Relaxed point defects in GaGeO3 (P-31m)

Each is one defect in a periodic cell, named by the atoms that it adds and removes. Nearby atoms may have rearranged, and its site needn't be the most stable one. Unless it was free, the lattice is the bulk crystal's, which may come from another functional.

O in place of one Ga atom (Ga15Ge16O49, charge +1), loosely relaxed in r2SCAN:
80
Lattice="-4.956 -8.5841 0 -9.912 0 0 0 0 -11.69" pbc="T T T"
Ga -9.951 -5.759 -11.683
Ga -7.429 -7.228 -11.51
O -5.852 -4.328 -10.761
O -3.342 -2.879 -10.683
O -10.802 -7.16 -10.617
O -3.328 -5.722 -10.553
O -10.683 -4.295 -10.598
O -8.283 -2.832 -10.607
O -10.771 -1.503 -10.569
O -5.799 -1.539 -10.632
O -3.326 -0.074 -10.553
O -8.266 -0.001 -10.601
O -8.328 -5.782 -10.55
O -5.935 -7.191 -10.304
Ge -12.388 -4.31 -10
Ge -9.929 -0.04 -9.959
Ge -5.031 -0.04 -9.98
Ge -7.576 -4.306 -9.931
Ge -12.381 -4.286 -7.584
Ge -4.954 -0.012 -7.579
Ge -7.393 -4.291 -7.53
Ge -9.886 -0.017 -7.538
O -9.05 -7.136 -6.965
O -11.538 -5.746 -6.954
O -9.086 -4.297 -6.953
O -14.006 -7.134 -6.941
O -6.567 -5.758 -6.948
O -4.149 -4.291 -6.941
O -11.527 -2.836 -6.945
O -6.565 -2.83 -6.935
O -9.035 -1.475 -6.935
O -4.097 -1.462 -6.946
O -6.63 -0.009 -6.929
O -1.662 -0.009 -6.947
Ga -7.421 -7.173 -5.86
Ga -9.9 -5.74 -5.88
Ga -9.895 -2.868 -5.856
Ga -2.464 -1.434 -5.852
Ga -12.366 -7.16 -5.847
Ga -4.929 -5.731 -5.849
Ga -4.925 -2.854 -5.84
Ga -7.406 -1.422 -5.82
O -10.734 -7.12 -4.766
O -5.787 -7.129 -4.758
O -13.208 -5.753 -4.761
O -8.261 -5.767 -4.761
O -10.673 -4.303 -4.774
O -5.727 -4.3 -4.75
O -3.294 -2.838 -4.756
O -10.735 -1.466 -4.767
O -3.256 -0.005 -4.756
O -8.258 -2.842 -4.745
O -5.773 -1.462 -4.735
O -8.226 -0.002 -4.746
Ge -12.355 -4.297 -4.157
Ge -7.412 -4.314 -4.178
Ge -9.894 -8.572 -4.118
Ge -9.91 -0.006 -4.119
Ge -7.499 -4.152 -1.779
Ge -9.917 -8.507 -1.714
Ge -12.365 -4.26 -1.746
Ge -9.902 -0.003 -1.696
O -4.176 -4.138 -1.401
O -4.145 -7.141 -1.154
O -11.595 -8.532 -1.084
O -9.005 -7.092 -1.057
O -11.565 -5.721 -1.099
O -9.12 -4.294 -1.09
O -11.518 -2.8 -1.128
O -6.594 -2.778 -1.139
O -9.059 -1.486 -1.101
O -4.086 -1.384 -1.136
O -6.616 -8.544 -1.011
O -6.628 -5.644 -0.93
Ga -4.891 -2.847 -0.176
Ga -12.555 -7.059 -0.009
O -5.545 -5.4 -0.024
Ga -9.924 -2.861 -0.003
Ga -7.424 -1.383 -0.013
Ga -2.481 -1.436 -0.005

O in place of one Ga atom (Ga15Ge16O49, charge -1), loosely relaxed in r2SCAN:
80
Lattice="-4.956 -8.5841 0 -9.912 0 0 0 0 -11.69" pbc="T T T"
Ga -9.985 -5.743 -11.669
Ga -7.405 -7.194 -11.457
O -5.87 -4.292 -10.767
O -3.37 -2.877 -10.701
O -13.269 -8.565 -10.639
O -10.835 -7.153 -10.606
O -10.703 -4.277 -10.591
O -8.297 -2.82 -10.605
O -5.836 -1.538 -10.647
O -0.886 -1.508 -10.564
O -3.372 -0.064 -10.564
O -8.369 -5.755 -10.523
O -3.355 -5.735 -10.482
O -6.057 -7.251 -10.169
Ge -2.506 -4.305 -10
Ge -5.065 -0.043 -10.004
Ge -7.561 -4.292 -9.942
Ge -0.058 -0.034 -9.927
Ge -12.361 -4.292 -7.608
Ge -9.848 -0.052 -7.562
Ge -4.942 -0.034 -7.588
Ge -7.359 -4.299 -7.546
O -9.027 -7.161 -6.974
O -11.519 -5.765 -6.978
O -9.054 -4.311 -6.963
O -11.499 -2.85 -6.951
O -13.986 -7.164 -6.922
O -6.543 -5.768 -6.945
O -4.131 -4.308 -6.941
O -6.535 -2.84 -6.922
O -8.999 -1.501 -6.903
O -4.077 -1.476 -6.946
O -6.61 -0.029 -6.915
O -1.628 -0.035 -6.925
Ga -7.388 -7.196 -5.869
Ga -9.879 -5.753 -5.905
Ga -9.871 -2.883 -5.854
Ga -12.356 -7.17 -5.847
Ga -4.899 -5.753 -5.847
Ga -4.895 -2.877 -5.827
Ga -2.432 -1.456 -5.85
Ga -7.389 -1.439 -5.795
O -10.711 -7.132 -4.78
O -5.767 -7.142 -4.754
O -13.176 -5.761 -4.773
O -8.241 -5.793 -4.776
O -10.631 -4.327 -4.801
O -5.71 -4.322 -4.751
O -3.26 -2.861 -4.773
O -10.713 -1.492 -4.752
O -3.238 -0.021 -4.752
O -8.229 -2.871 -4.738
O -5.744 -1.475 -4.723
O -8.201 -0.016 -4.72
Ge -7.393 -4.346 -4.161
Ge -9.873 -8.576 -4.106
Ge -12.307 -4.316 -4.138
Ge -9.898 -0.026 -4.091
Ge -7.512 -4.17 -1.766
Ge -2.466 -4.22 -1.776
Ge -4.96 -8.558 -1.699
Ge -9.929 -8.47 -1.695
O -4.168 -3.995 -1.538
O -4.143 -7.102 -1.237
O -6.632 -2.759 -1.166
O -11.613 -8.504 -1.095
O -11.601 -5.69 -1.067
O -9.148 -4.279 -1.097
O -1.609 -2.767 -1.13
O -9.079 -1.471 -1.109
O -4.11 -1.341 -1.129
O -6.625 -8.518 -0.991
O -9.021 -7.056 -1.047
O -6.684 -5.643 -0.922
Ga -4.904 -2.878 -0.233
Ga -12.631 -7.016 -0.01
O -5.554 -5.377 -0.04
Ga -9.945 -2.84 0
Ga -7.452 -1.359 -0.027
Ga -2.501 -1.419 -0.003

O in place of one Ga atom (Ga15Ge16O49, charge -3), loosely relaxed in r2SCAN:
80
Lattice="-4.956 -8.5841 0 -9.912 0 0 0 0 -11.69" pbc="T T T"
Ga -12.578 -7.068 -11.676
Ga -9.892 -2.889 -11.686
Ga -9.909 -5.781 -11.621
Ga -2.493 -1.465 -11.647
Ga -7.291 -7.141 -11.474
O -10.791 -7.167 -10.561
O -10.665 -4.311 -10.565
O -3.312 -2.902 -10.611
O -8.288 -2.819 -10.584
O -5.793 -1.52 -10.588
O -8.254 -0.04 -10.628
O -8.291 -5.755 -10.491
O -5.763 -4.297 -10.483
O -10.754 -1.542 -10.539
O -3.277 -0.063 -10.506
O -13.162 -5.82 -10.405
O -5.883 -7.21 -10.27
Ge -12.371 -4.352 -9.969
Ge -7.408 -4.266 -9.964
Ge -4.99 -0.049 -9.992
Ge -9.918 -0.055 -9.946
Ge -14.833 -8.549 -7.575
Ge -9.901 -8.549 -7.577
Ge -7.414 -4.232 -7.579
Ge -2.45 -4.244 -7.583
O -11.574 -8.53 -6.904
O -6.62 -8.542 -6.939
O -13.993 -7.083 -6.935
O -9.054 -7.09 -6.938
O -11.522 -5.705 -6.917
O -6.57 -5.694 -6.938
O -9.106 -4.242 -6.944
O -4.13 -4.235 -6.923
O -6.564 -2.773 -6.925
O -1.617 -2.781 -6.93
O -9.035 -1.411 -6.905
O -4.093 -1.412 -6.915
Ga -4.933 -5.673 -5.851
Ga -12.373 -7.102 -5.814
Ga -7.407 -7.1 -5.849
Ga -9.883 -5.675 -5.842
Ga -9.892 -2.811 -5.848
Ga -4.929 -2.812 -5.821
Ga -7.41 -1.371 -5.815
Ga -2.454 -1.38 -5.831
O -5.761 -7.101 -4.803
O -8.242 -5.677 -4.78
O -3.296 -5.691 -4.755
O -10.673 -4.244 -4.759
O -5.735 -4.238 -4.768
O -8.265 -2.761 -4.78
O -0.829 -1.417 -4.751
O -13.174 -8.528 -4.72
O -8.206 -8.527 -4.739
O -10.722 -7.075 -4.721
O -3.286 -2.789 -4.734
O -5.765 -1.396 -4.719
Ge -9.875 -8.525 -4.056
Ge -4.961 -8.539 -4.077
Ge -12.349 -4.252 -4.083
Ge -7.416 -4.207 -4.104
O -6.88 -6.135 -2.345
Ge -7.447 -4.354 -1.759
Ge -14.855 -8.577 -1.67
Ge -12.381 -4.292 -1.694
Ge -4.913 0 -1.622
O -13.949 -7.17 -1.253
O -4.147 -4.224 -1.298
O -11.568 -8.58 -1.073
O -11.536 -5.75 -1.052
O -9.107 -4.36 -1.068
O -6.596 -2.89 -1.087
O -11.505 -2.829 -1.091
O -9.059 -1.508 -1.119
O -4.106 -1.486 -1.059
O -1.639 -0.006 -0.953
O -9.015 -7.172 -0.943
O -6.515 -5.721 -0.902
Ga -4.953 -3.126 -0.014
Ga -7.398 -1.445 -0.026

O in place of one Ga atom (Ga15Ge16O49, charge -5), loosely relaxed in r2SCAN:
80
Lattice="-4.956 -8.5841 0 -9.912 0 0 0 0 -11.69" pbc="T T T"
Ga -9.899 -5.72 -11.598
Ga -4.951 -3.083 -11.56
Ga -7.323 -7.052 -11.439
O -10.822 -7.121 -10.585
O -10.701 -4.244 -10.574
O -8.234 -2.871 -10.631
O -3.251 -2.802 -10.587
O -10.727 -1.491 -10.594
O -5.766 -1.387 -10.642
O -8.241 -0.008 -10.638
O -3.261 -0.018 -10.527
O -13.171 -5.782 -10.415
O -5.872 -7.179 -10.259
O -8.481 -5.874 -10.24
Ge -7.304 -4.413 -10.182
Ge -9.925 -8.543 -9.995
Ge -12.389 -4.305 -9.974
O -5.606 -3.927 -10.013
Ge -9.903 -0.023 -9.954
Ge -7.436 -4.297 -7.713
Ge -12.351 -4.294 -7.59
Ge -9.891 -0.014 -7.583
Ge -4.969 -0.032 -7.594
O -9.081 -7.169 -6.956
O -13.992 -7.133 -6.956
O -6.58 -5.763 -6.981
O -9.137 -4.304 -6.991
O -6.578 -2.826 -6.99
O -4.1 -1.478 -6.95
O -1.687 -0.029 -6.972
O -11.535 -5.777 -6.944
O -4.108 -4.3 -6.936
O -11.518 -2.84 -6.92
O -9.065 -1.454 -6.923
O -6.639 -0.026 -6.918
Ga -7.425 -7.143 -5.89
Ga -9.884 -5.718 -5.877
Ga -4.961 -5.718 -5.881
Ga -4.974 -2.885 -5.876
Ga -12.384 -7.173 -5.828
Ga -9.857 -2.896 -5.829
Ga -7.427 -1.494 -5.817
Ga -2.459 -1.449 -5.843
O -5.76 -7.195 -4.874
O -10.74 -7.135 -4.752
O -13.222 -5.765 -4.758
O -8.28 -5.77 -4.845
O -10.722 -4.319 -4.762
O -5.741 -4.295 -4.847
O -8.258 -2.865 -4.823
O -3.314 -2.843 -4.759
O -3.252 -0.013 -4.763
O -10.752 -1.478 -4.744
O -5.756 -1.443 -4.746
O -8.221 -0.013 -4.732
Ge -9.88 -8.575 -4.08
Ge -12.393 -4.306 -4.092
Ge -0.008 -0.011 -4.095
Ge -7.359 -4.428 -3.957
O -6.664 -5.713 -2.688
Ge -4.941 -8.511 -1.687
Ge -2.489 -4.245 -1.678
Ge -9.864 -8.544 -1.638
Ge -7.349 -4.372 -1.648
O -13.954 -7.105 -1.25
O -11.574 -8.525 -1.115
O -11.539 -5.704 -1.059
O -9.142 -4.335 -1.052
O -4.126 -4.201 -1.141
O -11.502 -2.766 -1.135
O -9.054 -1.439 -1.122
O -4.06 -1.424 -1.098
O -6.596 -8.472 -0.971
O -9.004 -7.113 -0.979
O -6.505 -2.819 -1.038
O -6.8 -5.251 -0.15
Ga -12.563 -7.027 -0.001
Ga -9.86 -2.87 -0.023
Ga -7.378 -1.426 -0.035
Ga -2.471 -1.4 0

O in place of one Ga atom (Ga15Ge16O49, charge -2, atomic moments summing to 0.9 μB), loosely relaxed in r2SCAN:
80
Lattice="-4.956 -8.5841 0 -9.912 0 0 0 0 -11.69" pbc="T T T"
Ga -12.602 -6.983 -11.663
Ga -4.944 -3.008 -11.689
Ga -9.937 -5.712 -11.65
Ga -9.941 -2.794 -11.629
Ga -2.517 -1.398 -11.637
Ga -7.427 -1.323 -11.639
Ga -7.325 -7.125 -11.498
O -8.25 -5.658 -10.66
O -13.222 -8.523 -10.576
O -10.772 -7.091 -10.554
O -5.811 -4.256 -10.617
O -8.3 -2.752 -10.563
O -3.32 -2.829 -10.573
O -5.808 -1.454 -10.564
O -8.257 -8.565 -10.517
O -10.667 -4.248 -10.55
O -0.876 -1.439 -10.53
O -13.191 -5.739 -10.408
O -5.884 -7.114 -10.342
Ge -9.96 -8.563 -9.965
Ge -7.408 -4.206 -9.979
Ge -4.988 -8.541 -9.928
Ge -12.377 -4.291 -9.95
Ge -12.347 -4.309 -7.565
Ge -7.403 -4.307 -7.572
Ge -9.865 -0.043 -7.551
Ge -4.935 -0.03 -7.561
O -13.974 -7.166 -6.913
O -9.036 -7.158 -6.922
O -11.514 -5.779 -6.915
O -6.563 -5.765 -6.923
O -9.081 -4.326 -6.914
O -4.121 -4.317 -6.914
O -11.503 -2.861 -6.898
O -6.552 -2.858 -6.907
O -9.024 -1.496 -6.895
O -4.081 -1.482 -6.919
O -6.606 -0.034 -6.891
O -1.651 -0.046 -6.923
Ga -12.357 -7.186 -5.805
Ga -7.395 -7.193 -5.849
Ga -9.881 -5.755 -5.831
Ga -4.905 -5.756 -5.847
Ga -9.873 -2.897 -5.814
Ga -4.911 -2.888 -5.822
Ga -7.394 -1.46 -5.795
Ga -2.438 -1.465 -5.817
O -5.749 -7.18 -4.799
O -10.712 -7.156 -4.726
O -13.19 -5.775 -4.731
O -8.237 -5.797 -4.728
O -10.657 -4.332 -4.729
O -5.702 -4.329 -4.739
O -8.23 -2.879 -4.737
O -3.28 -2.867 -4.738
O -10.717 -1.5 -4.721
O -5.749 -1.487 -4.704
O -8.199 -0.037 -4.704
O -3.237 -0.029 -4.722
Ge -7.375 -4.351 -4.114
Ge -12.342 -4.322 -4.074
Ge -9.895 -0.034 -4.072
Ge -4.915 -0.021 -4.056
O -6.38 -6.194 -2.509
Ge -7.57 -4.01 -1.769
Ge -4.951 -8.528 -1.667
Ge -2.508 -4.218 -1.685
Ge -9.908 -8.523 -1.627
O -6.698 -5.674 -1.3
O -4.193 -4.14 -1.296
O -14.009 -7.099 -1.211
O -9.183 -4.21 -1.091
O -1.634 -2.757 -1.073
O -6.617 -2.701 -1.097
O -9.071 -1.438 -1.069
O -11.593 -8.481 -1.04
O -6.633 -8.522 -0.993
O -9.018 -7.076 -1.031
O -11.565 -5.673 -1.037
O -4.136 -1.408 -1.026

O in place of one Ga atom (Ga15Ge16O49, charge -4, atomic moments summing to 0.7 μB), loosely relaxed in r2SCAN:
80
Lattice="-4.956 -8.5841 0 -9.912 0 0 0 0 -11.69" pbc="T T T"
Ga -9.909 -5.726 -11.595
Ga -4.931 -3.059 -11.565
Ga -7.327 -7.069 -11.401
O -8.212 -2.886 -10.667
O -5.771 -1.391 -10.663
O -13.203 -8.582 -10.645
O -10.822 -7.123 -10.587
O -10.691 -4.244 -10.58
O -3.239 -2.8 -10.593
O -10.724 -1.484 -10.591
O -3.268 -0.023 -10.52
O -13.174 -5.774 -10.427
O -8.471 -5.849 -10.258
O -5.884 -7.184 -10.213
Ge -7.283 -4.407 -10.152
Ge -9.936 -8.55 -9.996
Ge -12.385 -4.304 -9.977
O -5.593 -3.905 -10.019
Ge -9.898 -0.024 -9.94
Ge -7.43 -4.302 -7.701
Ge -12.358 -4.299 -7.6
Ge -9.872 -0.047 -7.574
Ge -4.974 -0.041 -7.6
O -9.075 -7.177 -6.977
O -11.543 -5.784 -6.954
O -6.577 -5.767 -6.976
O -9.122 -4.299 -6.974
O -4.099 -1.482 -6.957
O -1.666 -0.045 -6.963
O -13.994 -7.16 -6.941
O -4.115 -4.309 -6.942
O -11.521 -2.85 -6.923
O -6.594 -2.841 -6.95
O -9.05 -1.486 -6.887
O -6.641 -0.036 -6.917
Ga -7.419 -7.166 -5.912
Ga -9.898 -5.737 -5.906
Ga -4.95 -5.737 -5.891
Ga -4.957 -2.885 -5.882
Ga -12.382 -7.183 -5.824
Ga -9.875 -2.91 -5.822
Ga -7.416 -1.487 -5.798
Ga -2.459 -1.458 -5.844
O -8.291 -5.782 -4.874
O -5.774 -7.181 -4.834
O -10.736 -7.144 -4.762
O -13.223 -5.772 -4.76
O -10.714 -4.334 -4.767
O -5.724 -4.302 -4.842
O -8.253 -2.89 -4.752
O -3.312 -2.853 -4.764
O -3.25 -0.016 -4.773
O -10.746 -1.493 -4.741
O -5.754 -1.455 -4.737
O -8.223 -0.028 -4.722
Ge -9.875 -8.578 -4.082
Ge -7.375 -4.419 -4.092
Ge -12.387 -4.314 -4.096
Ge -0.013 -0.019 -4.091
O -6.812 -5.533 -2.718
Ge -4.931 -8.529 -1.681
Ge -2.491 -4.234 -1.68
Ge -9.86 -8.531 -1.637
Ge -7.37 -4.333 -1.517
O -13.966 -7.101 -1.262
O -4.136 -4.187 -1.158
O -11.574 -8.512 -1.121
O -11.536 -5.693 -1.06
O -9.145 -4.315 -1.088
O -11.496 -2.76 -1.135
O -6.512 -2.792 -1.093
O -9.047 -1.452 -1.123
O -4.064 -1.417 -1.093
O -6.588 -8.46 -0.966
O -8.993 -7.1 -0.977
O -6.749 -5.276 -0.14
Ga -12.57 -7.016 -0.01
Ga -9.871 -2.859 -0.007
Ga -7.381 -1.402 -0.038
Ga -2.468 -1.394 -0.001

O in place of one Ge atom (Ga16Ge15O49, charge +2), loosely relaxed in r2SCAN:
80
Lattice="-4.956 -8.5841 0 -9.912 0 0 0 0 -11.69" pbc="T T T"
Ga -9.954 -5.742 -11.686
Ga -4.998 -2.842 -11.687
Ga -12.42 -7.167 -11.611
Ga -7.465 -1.417 -11.613
O -3.32 0 -10.656
O -10.764 -7.112 -10.569
O -8.27 -5.787 -10.605
O -3.365 -5.712 -10.601
O -10.724 -4.252 -10.601
O -5.768 -4.333 -10.6
O -8.322 -2.87 -10.599
O -3.315 -2.797 -10.608
O -5.805 -1.47 -10.572
O -8.119 -0.001 -10.515
O -5.819 -7.434 -10.378
O -0.864 -1.156 -10.386
Ge -9.934 -8.583 -9.952
Ge -7.459 -4.312 -9.961
Ge -2.503 -4.272 -9.96
O -0.249 -0.002 -10.016
Ge -12.368 -4.283 -7.565
Ge -7.411 -4.299 -7.565
Ge -4.938 0 -7.559
Ge -9.878 -0.001 -7.166
O -6.653 -8.582 -7.057
O -9.022 -1.503 -7.051
O -13.981 -7.083 -7.048
O -9.049 -7.126 -6.937
O -6.567 -5.752 -6.927
O -11.521 -5.741 -6.946
O -9.091 -4.296 -6.929
O -4.135 -4.286 -6.928
O -11.524 -2.833 -6.924
O -6.566 -2.843 -6.945
O -4.092 -1.458 -6.937
O -6.617 0.001 -6.92
Ga -12.333 -7.133 -5.852
Ga -7.377 -1.451 -5.851
Ga -7.441 -7.13 -5.842
Ga -9.888 -5.721 -5.841
Ga -4.937 -5.685 -5.84
Ga -9.891 -2.898 -5.84
Ga -4.932 -2.861 -5.84
Ga -2.485 -1.452 -5.841
O -5.749 -7.169 -4.828
O -13.215 -5.764 -4.752
O -10.702 -1.41 -4.833
O -8.26 0 -4.837
O -3.229 0.001 -4.751
O -10.729 -7.118 -4.749
O -8.256 -5.748 -4.733
O -10.684 -4.295 -4.733
O -5.728 -4.288 -4.733
O -8.26 -2.819 -4.75
O -3.3 -2.834 -4.732
O -5.772 -1.463 -4.748
Ge -14.841 -8.582 -4.075
Ge -9.883 -8.583 -4.143
Ge -12.372 -4.299 -4.124
Ge -7.416 -4.284 -4.124
Ge -5.042 0 -1.752
Ge -7.429 -4.304 -1.724
Ge -2.471 -4.28 -1.725
Ge -0.03 0 -1.654
O -6.672 -8.582 -1.065
O -9.138 -7.123 -1.134
O -6.588 -5.784 -1.061
O -11.599 -5.749 -1.058
O -9.129 -4.345 -1.132
O -4.173 -4.239 -1.133
O -6.643 -2.836 -1.059
O -1.632 -2.8 -1.061
O -4.18 -1.461 -1.136
O -6.706 0 -1.109
O -4.197 -7.145 -0.96
O -9.15 -1.441 -0.965
Ga -7.542 -7.163 -0.078
Ga -4.924 -5.631 -0.065
Ga -9.879 -2.952 -0.064
Ga -2.586 -1.419 -0.079

O in place of one Ge atom (Ga16Ge15O49, charge -2), loosely relaxed in r2SCAN:
80
Lattice="-4.956 -8.5841 0 -9.912 0 0 0 0 -11.69" pbc="T T T"
Ga -12.284 -7.208 -11.55
Ga -9.941 -2.872 -11.554
Ga -7.358 -1.482 -11.6
Ga -7.451 -7.277 -11.46
Ga -4.899 -5.819 -11.505
Ga -2.481 -1.511 -11.458
O -10.574 -7.025 -10.674
O -10.616 -4.468 -10.653
O -3.408 -3.011 -10.674
O -5.661 -1.733 -10.663
O -8.243 -5.766 -10.604
O -5.727 -4.353 -10.611
O -8.234 -2.893 -10.592
O -3.463 -0.086 -10.553
O -13.133 -5.77 -10.538
O -10.984 -1.937 -10.361
O -7.392 -0.07 -10.32
O -5.895 -6.971 -10.099
Ge -12.258 -4.261 -10.014
Ge -7.392 -4.333 -9.988
Ge -5.318 -0.087 -10.044
O -5.154 -8.162 -9.588
Ge -5.051 -8.43 -7.757
Ge -9.99 -8.532 -7.649
Ge -7.469 -4.237 -7.607
Ge -2.507 -4.224 -7.62
O -9.159 -1.315 -7.085
O -6.69 -8.499 -7.015
O -9.136 -7.076 -6.984
O -4.175 -7.051 -6.993
O -11.599 -5.689 -6.952
O -9.16 -4.218 -6.985
O -4.196 -4.22 -6.978
O -6.65 -2.763 -6.975
O -1.689 -2.763 -6.954
O -4.168 -1.386 -6.965
O -11.649 -8.509 -6.922
O -6.634 -5.689 -6.947
Ga -12.447 -7.096 -5.869
Ga -7.483 -7.099 -5.893
Ga -9.963 -5.664 -5.881
Ga -4.996 -5.664 -5.879
Ga -9.958 -2.769 -5.923
Ga -4.999 -2.788 -5.879
Ga -7.504 -1.35 -5.905
Ga -2.52 -1.357 -5.899
O -13.255 -8.529 -4.761
O -8.263 -8.522 -4.8
O -10.798 -7.065 -4.755
O -8.325 -5.69 -4.801
O -3.37 -5.69 -4.787
O -10.742 -4.215 -4.804
O -5.794 -4.226 -4.795
O -8.322 -2.776 -4.8
O -3.36 -2.769 -4.775
O -5.857 -1.399 -4.784
O -0.877 -1.382 -4.784
O -5.846 -7.069 -4.746
Ge -9.951 -8.536 -4.135
Ge -5.012 -8.525 -4.081
Ge -7.474 -4.245 -4.139
Ge -2.508 -4.23 -4.141
Ge -12.356 -4.356 -1.732
Ge -7.37 -4.423 -1.699
Ge -4.864 -0.065 -1.727
Ge -9.904 -0.053 -1.536
O -8.938 -7.182 -1.173
O -11.529 -5.851 -1.191
O -4.153 -4.465 -1.167
O -6.565 -2.914 -1.167
O -4.008 -1.542 -1.189
O -9.068 -4.315 -1.146
O -11.523 -2.912 -1.126
O -6.54 -0.068 -1.113
O -6.535 -5.873 -1.008
O -9.031 -1.482 -0.94
O -14.004 -7.264 -0.793
O -1.616 -0.056 -0.821
Ga -9.834 -5.765 -0.163
Ga -4.904 -2.982 -0.172

O in place of one Ge atom (Ga16Ge15O49, charge -4), loosely relaxed in r2SCAN:
80
Lattice="-4.956 -8.5841 0 -9.912 0 0 0 0 -11.69" pbc="T T T"
Ga -4.945 -5.682 -11.452
Ga -2.524 -1.435 -11.451
Ga -12.369 -7.119 -11.445
Ga -7.475 -7.147 -11.448
Ga -9.9 -2.9 -11.447
Ga -7.417 -1.459 -11.436
O -10.594 -6.987 -10.787
O -8.476 -5.674 -10.793
O -10.676 -4.5 -10.787
O -5.722 -4.081 -10.793
O -3.526 -2.904 -10.788
O -5.64 -1.589 -10.788
O -8.429 -8.583 -10.561
O -3.225 -5.576 -10.562
O -8.183 -3.002 -10.551
O -12.328 -8.579 -10.222
O -6.231 -6.377 -10.226
O -1.279 -2.204 -10.232
Ge -10.287 -8.58 -10.071
Ge -7.25 -4.616 -10.07
Ge -2.297 -3.966 -10.072
O -0.005 -0.006 -9.373
Ge -7.418 -4.33 -7.666
Ge -2.461 -4.255 -7.667
Ge -5.003 -0.001 -7.665
Ge -0.005 -0.002 -7.721
O -9.081 -7.147 -6.989
O -11.567 -5.736 -6.99
O -9.102 -4.288 -6.989
O -4.146 -4.298 -6.99
O -6.613 -2.851 -6.989
O -4.125 -1.44 -6.99
O -4.138 -7.161 -6.868
O -6.595 -5.756 -6.899
O -1.639 -2.831 -6.898
O -9.094 -1.426 -6.867
O -6.649 -0.002 -6.898
O -1.65 -0.001 -6.867
Ga -12.419 -7.154 -5.857
Ga -7.427 -7.175 -5.856
Ga -9.918 -5.723 -5.923
Ga -4.949 -5.745 -5.857
Ga -4.962 -2.863 -5.923
Ga -9.905 -2.842 -5.857
Ga -7.463 -1.432 -5.856
Ga -2.471 -1.411 -5.856
O -10.765 -7.109 -4.8
O -8.294 -5.764 -4.799
O -3.309 -5.724 -4.769
O -10.694 -4.297 -4.8
O -5.739 -4.289 -4.8
O -8.266 -2.862 -4.767
O -3.338 -2.821 -4.799
O -5.808 -1.477 -4.799
O -3.309 -0.002 -4.768
O -5.805 -7.124 -4.649
O -0.848 -1.462 -4.648
O -8.23 -0.002 -4.649
Ge -7.42 -4.327 -4.132
Ge -2.464 -4.259 -4.133
Ge -5.001 -0.001 -4.133
Ge -0.005 -0.001 -4
Ge -9.971 -8.581 -1.737
Ge -7.412 -4.336 -1.737
Ge -2.457 -4.246 -1.739
Ge -0.002 0 -1.461
O -9 -7.147 -1.292
O -11.61 -5.803 -1.292
O -4.184 -4.368 -1.29
O -9.139 -4.21 -1.287
O -6.657 -2.777 -1.289
O -4.043 -1.433 -1.292
O -11.639 -8.581 -1.118
O -6.577 -5.783 -1.124
O -1.623 -2.801 -1.123
O -6.575 -8.582 -0.715
O -4.152 -7.183 -0.714
O -9.107 -1.399 -0.71
Ga -9.916 -5.721 -0.354
Ga -4.963 -2.858 -0.355

O in place of one Ge atom (Ga16Ge15O49, charge +1, atomic moments summing to 0.9 μB), loosely relaxed in r2SCAN:
80
Lattice="-4.956 -8.5841 0 -9.912 0 0 0 0 -11.69" pbc="T T T"
Ga -9.919 -5.71 -11.684
Ga -4.936 -5.728 -11.657
Ga -9.892 -2.856 -11.657
Ga -4.963 -2.873 -11.684
Ga -12.378 -7.154 -11.636
Ga -7.422 -1.428 -11.636
O -10.735 -7.1 -10.568
O -8.27 -5.763 -10.587
O -3.331 -5.742 -10.566
O -5.749 -4.337 -10.568
O -10.703 -4.247 -10.568
O -8.289 -2.838 -10.564
O -3.315 -2.819 -10.586
O -5.776 -1.48 -10.571
O -3.32 0.001 -10.619
O -12.943 -8.583 -10.464
O -5.882 -7.311 -10.385
O -0.926 -1.269 -10.383
O -5.228 -8.582 -10.012
Ge -7.443 -4.3 -9.955
Ge -2.486 -4.282 -9.954
Ge -9.925 -8.583 -9.948
Ge -7.437 -4.29 -7.569
Ge -2.48 -4.294 -7.57
Ge -4.951 0 -7.568
Ge -0.012 -0.001 -7.511
O -4.112 -7.116 -7.088
O -9.066 -1.47 -7.09
O -1.708 0.001 -7.08
O -9.071 -7.121 -6.941
O -6.591 -5.751 -6.948
O -11.544 -5.749 -6.943
O -9.119 -4.294 -6.936
O -4.163 -4.29 -6.938
O -11.548 -2.835 -6.945
O -6.589 -2.837 -6.941
O -4.115 -1.464 -6.942
O -6.637 0 -6.945
Ga -12.371 -7.152 -5.872
Ga -7.443 -7.138 -5.868
Ga -4.963 -5.707 -5.866
Ga -9.919 -2.877 -5.865
Ga -7.415 -1.433 -5.872
Ga -2.487 -1.446 -5.868
Ga -9.911 -5.723 -5.831
Ga -4.955 -2.862 -5.831
O -5.779 -7.152 -4.826
O -10.751 -7.13 -4.753
O -13.239 -5.767 -4.777
O -8.284 -2.816 -4.774
O -5.794 -1.453 -4.754
O -10.733 -1.429 -4.828
O -8.262 0 -4.836
O -3.247 0 -4.783
O -8.27 -5.745 -4.745
O -10.711 -4.291 -4.744
O -5.755 -4.294 -4.744
O -3.315 -2.838 -4.745
Ge -14.864 -8.583 -4.119
Ge -7.439 -4.28 -4.12
Ge -2.484 -4.304 -4.12
Ge -4.937 0 -4.133
Ge -7.427 -4.312 -1.697
Ge -2.471 -4.272 -1.697
Ge -4.968 0 -1.727
Ge -0.013 0 -1.663
O -11.599 -8.583 -1.094
O -9.087 -7.113 -1.111
O -11.56 -5.732 -1.06
O -9.115 -4.288 -1.081
O -4.16 -4.294 -1.08
O -6.606 -2.852 -1.058
O -4.13 -1.471 -1.113
O -1.695 0 -1.06
O -4.14 -7.158 -0.979
O -6.578 -5.784 -1.043
O -1.623 -2.8 -1.041
O -9.096 -1.428 -0.981
Ga -7.487 -7.174 -0.001
Ga -2.531 -1.409 -0.001
